Relaxed structures from a DFT study of atomic O adsorbed on amorphous Ta2O5 with 4.7 OH per nm²

They can include metastable forms and reference structures, such as a clean host or a free molecule. Learned potentials proposed many of the starting structures, and made any amorphous part.

A slab (H12O67Ta24), relaxed in r2SCAN+rVV10 with the first 49 atoms held:
103
Lattice="11.1278 0 0 -0.443 11.4116 0 0 0 29" pbc="T T F"
H 3.724 9.519 5
H 2.882 7.387 5.176
O 2.842 9.295 5.318
O 2.924 6.495 5.567
H 0.595 9.244 5.573
H 1.855 0.684 6.546
O 0.745 9.534 6.479
H 6.773 5.905 6.679
O 9.882 7.999 6.74
O 7.698 6.181 6.752
O 4.599 10.291 6.785
O 2.536 0.328 7.125
O 4.84 5.154 7.054
Ta 2.679 9.712 7.248
Ta 3.183 6.081 7.387
O 7.596 0.341 7.471
O 9.711 10.951 7.577
H 5.228 4.593 7.747
O 1.61 5.16 7.701
O 10.525 2.332 7.774
O 10.202 5.142 7.752
Ta 9.133 6.652 7.841
O 3.209 7.957 7.753
Ta 5.841 0.005 8.033
O 1.934 2.64 7.963
Ta 10.502 9.309 8.037
O 4.866 1.625 8.154
Ta 9.224 1.087 8.33
Ta 0.371 3.85 8.551
O 7.918 2.576 8.663
O 1.227 9.525 8.707
Ta 3.028 1.444 8.814
O 8.508 8.423 8.819
O 3.427 10.754 8.916
O -0.254 7.551 9.128
O 3.652 5.793 9.381
O 8.093 5.995 9.474
O 5.946 4.169 9.618
O 5.814 10.594 9.649
Ta 7.89 4.029 9.814
O 9.86 3.814 9.904
O 9.649 0.663 10.041
O 5.704 8.032 9.97
O 10.435 9.963 10.014
O 1.763 1.004 10.234
O 3.557 2.826 10.165
O 1.224 3.877 10.188
Ta 7.494 7.897 10.373
O 2.809 8.551 10.393
Ta 4.333 4.609 10.543
Ta 0.831 8.476 10.513
Ta 4.382 9.521 10.654
Ta 0.231 0.011 11.22
O 1.239 6.705 11.287
O 7.729 9.395 11.477
O 3.775 11.25 11.489
O -0.052 2.034 11.558
O 8.012 3.544 11.597
Ta 1.962 2.7 11.724
O 1.013 10.006 11.699
O 10.303 8.099 11.768
O 5.4 5.505 11.873
Ta 10.052 3.598 11.979
O 2.944 4.599 11.954
O 10.014 5.443 11.988
O 7.76 6.825 11.991
O 4.759 9.009 12.373
O 1.614 0.868 12.742
O 9.707 11.106 12.7
O 3.525 2.315 12.753
O 0.812 3.921 12.839
Ta 1.699 5.87 12.859
Ta 3.463 0.333 13.083
Ta 9.696 7.012 13.104
O 2.988 7.152 13.224
Ta 8.211 10.142 13.176
O 6.706 11.267 13.248
Ta 6.527 5.956 13.297
O 9.413 3.164 13.744
O 0.211 6.605 13.932
O 8.692 8.471 13.975
O 2.891 10.089 13.952
O 8.367 5.667 14.146
O 5.704 7.273 14.183
O 6.283 4.321 14.294
Ta 3.953 8.46 14.263
O 4.829 0.791 14.453
H 3.174 4.342 14.702
O 2.561 5.084 14.801
Ta 8.026 3.768 14.866
Ta 6.513 0.328 15.061
O 7.37 2.027 15.199
O 5.392 9.688 15.166
O 7.99 10.723 15.185
H 3.043 5.82 15.286
H 6.084 9.1 15.493
O 3.778 7.269 15.84
O 2.733 8.3 15.757
H 8.399 10.283 15.934
O 8.54 4.216 16.619
O 6.353 0.196 16.968
H 8.531 3.653 17.397
H 5.474 10.904 17.452

A slab (H12O67Ta24), relaxed in r2SCAN+rVV10 with the first 49 atoms held:
103
Lattice="11.1278 0 0 -0.443 11.4116 0 0 0 29" pbc="T T F"
H 3.724 9.519 5
H 2.882 7.387 5.176
O 2.842 9.295 5.318
O 2.924 6.495 5.567
H 0.595 9.244 5.573
H 1.855 0.684 6.546
O 0.745 9.534 6.479
H 6.773 5.905 6.679
O 9.882 7.999 6.74
O 7.698 6.181 6.752
O 4.599 10.291 6.785
O 2.536 0.328 7.125
O 4.84 5.154 7.054
Ta 2.679 9.712 7.248
Ta 3.183 6.081 7.387
O 7.596 0.341 7.471
O 9.711 10.951 7.577
H 5.228 4.593 7.747
O 1.61 5.16 7.701
O 10.525 2.332 7.774
O 10.202 5.142 7.752
Ta 9.133 6.652 7.841
O 3.209 7.957 7.753
Ta 5.841 0.005 8.033
O 1.934 2.64 7.963
Ta 10.502 9.309 8.037
O 4.866 1.625 8.154
Ta 9.224 1.087 8.33
Ta 0.371 3.85 8.551
O 7.918 2.576 8.663
O 1.227 9.525 8.707
Ta 3.028 1.444 8.814
O 8.508 8.423 8.819
O 3.427 10.754 8.916
O -0.254 7.551 9.128
O 3.652 5.793 9.381
O 8.093 5.995 9.474
O 5.946 4.169 9.618
O 5.814 10.594 9.649
Ta 7.89 4.029 9.814
O 9.86 3.814 9.904
O 9.649 0.663 10.041
O 5.704 8.032 9.97
O 10.435 9.963 10.014
O 1.763 1.004 10.234
O 3.557 2.826 10.165
O 1.224 3.877 10.188
Ta 7.494 7.897 10.373
O 2.809 8.551 10.393
Ta 4.33 4.611 10.546
Ta 0.82 8.406 10.544
Ta 4.367 9.536 10.633
Ta -0.179 11.395 11.204
O 1.229 6.724 11.375
O 7.723 9.413 11.46
O -0.009 2.042 11.575
O 7.995 3.507 11.581
O 3.75 11.171 11.599
Ta 1.965 2.743 11.743
O 10.214 8.085 11.729
O 0.98 9.947 11.732
O 5.368 5.512 11.89
Ta 10.04 3.594 11.965
O 2.929 4.575 11.967
O 9.909 5.437 12
O 7.688 6.836 12.014
O 4.854 8.982 12.351
O 3.89 2.267 12.451
O 1.681 0.838 12.692
O 9.73 11.121 12.693
O 0.746 3.984 12.791
Ta 1.718 5.843 13.034
Ta 9.649 7.016 13.093
Ta 8.226 10.163 13.148
Ta 3.468 0.348 13.2
O 2.998 7.247 13.195
Ta 6.489 5.937 13.325
O 6.745 11.319 13.257
O 3.067 2.543 13.624
O 9.399 3.158 13.74
O 0.163 6.648 13.936
O 8.66 8.488 13.967
O 2.907 10.063 14.036
Ta 4.024 8.499 14.131
O 8.328 5.681 14.171
O 6.29 4.267 14.257
O 5.646 7.213 14.279
O 4.878 0.779 14.509
O 2.457 5.174 14.712
H 2.918 4.327 14.762
Ta 8.036 3.772 14.87
Ta 6.584 0.327 15.092
O 5.458 9.688 15.127
O 8.055 10.751 15.173
O 7.399 2.033 15.275
H 6.1 9.087 15.522
H 3.063 6.874 15.828
O 3.402 7.783 15.784
H 8.445 10.271 15.907
O 8.557 4.251 16.619
O 6.435 0.12 16.996
H 8.584 3.675 17.386
H 5.561 10.81 17.457

A slab (H12O67Ta24), relaxed in r2SCAN+rVV10 with the first 49 atoms held:
103
Lattice="11.1278 0 0 -0.443 11.4116 0 0 0 29" pbc="T T F"
H 3.724 9.519 5
H 2.882 7.387 5.176
O 2.842 9.295 5.318
O 2.924 6.495 5.567
H 0.595 9.244 5.573
H 1.855 0.684 6.546
O 0.745 9.534 6.479
H 6.773 5.905 6.679
O 9.882 7.999 6.74
O 7.698 6.181 6.752
O 4.599 10.291 6.785
O 2.536 0.328 7.125
O 4.84 5.154 7.054
Ta 2.679 9.712 7.248
Ta 3.183 6.081 7.387
O 7.596 0.341 7.471
O 9.711 10.951 7.577
H 5.228 4.593 7.747
O 1.61 5.16 7.701
O 10.525 2.332 7.774
O 10.202 5.142 7.752
Ta 9.133 6.652 7.841
O 3.209 7.957 7.753
Ta 5.841 0.005 8.033
O 1.934 2.64 7.963
Ta 10.502 9.309 8.037
O 4.866 1.625 8.154
Ta 9.224 1.087 8.33
Ta 0.371 3.85 8.551
O 7.918 2.576 8.663
O 1.227 9.525 8.707
Ta 3.028 1.444 8.814
O 8.508 8.423 8.819
O 3.427 10.754 8.916
O -0.254 7.551 9.128
O 3.652 5.793 9.381
O 8.093 5.995 9.474
O 5.946 4.169 9.618
O 5.814 10.594 9.649
Ta 7.89 4.029 9.814
O 9.86 3.814 9.904
O 9.649 0.663 10.041
O 5.704 8.032 9.97
O 10.435 9.963 10.014
O 1.763 1.004 10.234
O 3.557 2.826 10.165
O 1.224 3.877 10.188
Ta 7.494 7.897 10.373
O 2.809 8.551 10.393
Ta 4.328 4.611 10.549
Ta 0.816 8.447 10.538
Ta 4.373 9.523 10.626
Ta 0.231 0.003 11.218
O 1.242 6.769 11.416
O 7.708 9.4 11.475
O 3.775 11.234 11.48
O -0.042 2.034 11.561
O 8.012 3.523 11.592
Ta 1.965 2.711 11.719
O 10.233 8.1 11.732
O 0.997 9.995 11.712
O 2.924 4.597 11.946
O 5.383 5.515 11.877
Ta 10.046 3.594 11.976
O 9.985 5.434 11.986
O 7.722 6.817 11.991
O 4.774 9.015 12.367
O 3.568 2.296 12.682
O 9.696 11.111 12.695
O 1.624 0.873 12.759
O 0.804 3.923 12.854
Ta 1.733 5.828 12.988
Ta 3.472 0.357 13.067
Ta 9.667 7.013 13.088
O 3.112 7.086 13.234
Ta 8.202 10.143 13.17
Ta 6.504 5.951 13.309
O 6.681 11.254 13.259
O 9.408 3.158 13.746
O 0.161 6.64 13.924
O 2.916 10.068 13.906
O 8.668 8.477 13.972
O 8.346 5.663 14.147
O 5.716 7.281 14.225
Ta 3.984 8.479 14.175
O 6.278 4.3 14.27
O 4.81 0.776 14.472
O 2.37 5.293 14.846
Ta 8.013 3.761 14.855
Ta 6.503 0.323 15.07
O 7.352 2.02 15.206
O 5.387 9.656 15.186
O 7.983 10.727 15.185
H 1.834 4.71 15.39
H 6.114 9.076 15.446
H 3.112 6.391 15.555
O 2.727 8.332 15.683
O 3.652 7.218 15.896
H 8.396 10.292 15.934
O 8.535 4.203 16.614
O 6.35 0.172 16.978
H 8.424 3.654 17.393
H 5.488 10.858 17.445

A slab (H12O67Ta24), relaxed in r2SCAN+rVV10 with the first 49 atoms held:
103
Lattice="11.1278 0 0 -0.443 11.4116 0 0 0 29" pbc="T T F"
H 3.724 9.519 5
H 2.882 7.387 5.176
O 2.842 9.295 5.318
O 2.924 6.495 5.567
H 0.595 9.244 5.573
H 1.855 0.684 6.546
O 0.745 9.534 6.479
H 6.773 5.905 6.679
O 9.882 7.999 6.74
O 7.698 6.181 6.752
O 4.599 10.291 6.785
O 2.536 0.328 7.125
O 4.84 5.154 7.054
Ta 2.679 9.712 7.248
Ta 3.183 6.081 7.387
O 7.596 0.341 7.471
O 9.711 10.951 7.577
H 5.228 4.593 7.747
O 1.61 5.16 7.701
O 10.525 2.332 7.774
O 10.202 5.142 7.752
Ta 9.133 6.652 7.841
O 3.209 7.957 7.753
Ta 5.841 0.005 8.033
O 1.934 2.64 7.963
Ta 10.502 9.309 8.037
O 4.866 1.625 8.154
Ta 9.224 1.087 8.33
Ta 0.371 3.85 8.551
O 7.918 2.576 8.663
O 1.227 9.525 8.707
Ta 3.028 1.444 8.814
O 8.508 8.423 8.819
O 3.427 10.754 8.916
O -0.254 7.551 9.128
O 3.652 5.793 9.381
O 8.093 5.995 9.474
O 5.946 4.169 9.618
O 5.814 10.594 9.649
Ta 7.89 4.029 9.814
O 9.86 3.814 9.904
O 9.649 0.663 10.041
O 5.704 8.032 9.97
O 10.435 9.963 10.014
O 1.763 1.004 10.234
O 3.557 2.826 10.165
O 1.224 3.877 10.188
Ta 7.494 7.897 10.373
O 2.809 8.551 10.393
Ta 0.81 8.428 10.545
Ta 4.33 4.614 10.551
Ta 4.375 9.517 10.613
Ta -0.207 11.406 11.215
O 1.214 6.764 11.406
O 7.675 9.425 11.471
O 3.756 11.205 11.513
O -0.047 2.029 11.556
O 8.009 3.514 11.587
Ta 1.951 2.716 11.716
O 10.185 8.108 11.71
O 0.996 9.986 11.721
O 5.375 5.524 11.882
Ta 10.045 3.593 11.978
O 2.926 4.592 11.952
O 9.959 5.436 11.981
O 7.695 6.839 11.998
O 4.836 9.015 12.342
O 3.56 2.272 12.679
O 9.712 11.095 12.706
O 1.607 0.87 12.769
O 0.792 3.928 12.834
Ta 1.768 5.844 13.014
Ta 3.446 0.357 13.081
Ta 9.666 7.006 13.077
Ta 8.195 10.156 13.141
O 3.099 7.144 13.196
O 7.24 0.005 13.29
Ta 6.483 5.968 13.328
O 9.41 3.182 13.75
O 0.161 6.665 13.906
O 8.678 8.494 13.983
O 2.886 10.047 13.989
O 8.333 5.696 14.149
Ta 4.009 8.529 14.149
O 6.274 4.319 14.279
O 5.679 7.272 14.272
O 4.774 0.785 14.485
O 2.331 5.284 14.82
Ta 8.014 3.777 14.863
Ta 6.48 0.347 15.075
O 5.391 9.725 15.119
O 7.35 2.055 15.199
O 7.892 10.609 15.214
H 1.829 4.648 15.336
O 3.339 7.775 15.749
H 8.381 8.874 15.696
H 6.024 9.216 15.652
H 2.983 6.866 15.757
O 7.981 9.594 16.238
O 8.554 4.235 16.611
O 6.431 0.192 16.968
H 8.47 3.689 17.397
H 6.44 11.003 17.564

A slab (H12O66Ta24), relaxed in r2SCAN+rVV10 with the first 49 atoms held:
102
Lattice="11.1278 0 0 -0.443 11.4116 0 0 0 29" pbc="T T F"
H 3.724 9.519 5
H 2.882 7.387 5.176
O 2.842 9.295 5.318
O 2.924 6.495 5.567
H 0.595 9.244 5.573
H 1.855 0.684 6.546
O 0.745 9.534 6.479
H 6.773 5.905 6.679
O 9.882 7.999 6.74
O 7.698 6.181 6.752
O 4.599 10.291 6.785
O 2.536 0.328 7.125
O 4.84 5.154 7.054
Ta 2.679 9.712 7.248
Ta 3.183 6.081 7.387
O 7.596 0.341 7.471
O 9.711 10.951 7.577
H 5.228 4.593 7.747
O 1.61 5.16 7.701
O 10.525 2.332 7.774
O 10.202 5.142 7.752
Ta 9.133 6.652 7.841
O 3.209 7.957 7.753
Ta 5.841 0.005 8.033
O 1.934 2.64 7.963
Ta 10.502 9.309 8.037
O 4.866 1.625 8.154
Ta 9.224 1.087 8.33
Ta 0.371 3.85 8.551
O 7.918 2.576 8.663
O 1.227 9.525 8.707
Ta 3.028 1.444 8.814
O 8.508 8.423 8.819
O 3.427 10.754 8.916
O -0.254 7.551 9.128
O 3.652 5.793 9.381
O 8.093 5.995 9.474
O 5.946 4.169 9.618
O 5.814 10.594 9.649
Ta 7.89 4.029 9.814
O 9.86 3.814 9.904
O 9.649 0.663 10.041
O 5.704 8.032 9.97
O 10.435 9.963 10.014
O 1.763 1.004 10.234
O 3.557 2.826 10.165
O 1.224 3.877 10.188
Ta 7.494 7.897 10.373
O 2.809 8.551 10.393
Ta 4.336 4.612 10.546
Ta 0.836 8.476 10.509
Ta 4.396 9.51 10.646
Ta 0.223 0.011 11.22
O 1.212 6.694 11.27
O 7.736 9.407 11.458
O 3.73 11.215 11.506
O -0.053 2.037 11.55
O 8.01 3.531 11.592
Ta 1.956 2.694 11.724
O 1.011 10.005 11.707
O 10.282 8.102 11.753
O 5.393 5.523 11.874
Ta 10.05 3.602 11.98
O 2.954 4.575 11.981
O 9.982 5.445 11.996
O 7.732 6.84 12.004
O 4.843 9.02 12.335
O 3.519 2.249 12.733
O 9.695 11.109 12.696
O 1.576 0.859 12.757
O 0.807 3.929 12.833
Ta 1.713 5.886 12.847
Ta 3.412 0.291 13.088
Ta 9.685 7.025 13.096
O 3.032 7.161 13.103
Ta 8.194 10.15 13.162
O 6.695 11.284 13.229
Ta 6.499 5.976 13.317
O 9.406 3.165 13.743
O 0.214 6.648 13.902
O 8.671 8.48 13.968
O 2.836 10.033 14.036
O 8.34 5.675 14.153
O 6.261 4.322 14.268
O 5.642 7.242 14.263
Ta 3.925 8.455 14.251
O 4.785 0.743 14.445
Ta 8.004 3.766 14.846
H 3.144 4.665 14.938
O 2.427 5.308 14.899
Ta 6.487 0.32 15.039
O 7.325 2.031 15.166
O 5.378 9.692 15.156
O 7.971 10.736 15.171
H 2.761 6.163 15.352
H 6.044 9.106 15.535
O 3.28 7.639 15.689
H 8.368 10.291 15.924
O 8.51 4.191 16.608
O 6.356 0.208 16.956
H 8.486 3.607 17.37
H 5.475 10.922 17.445
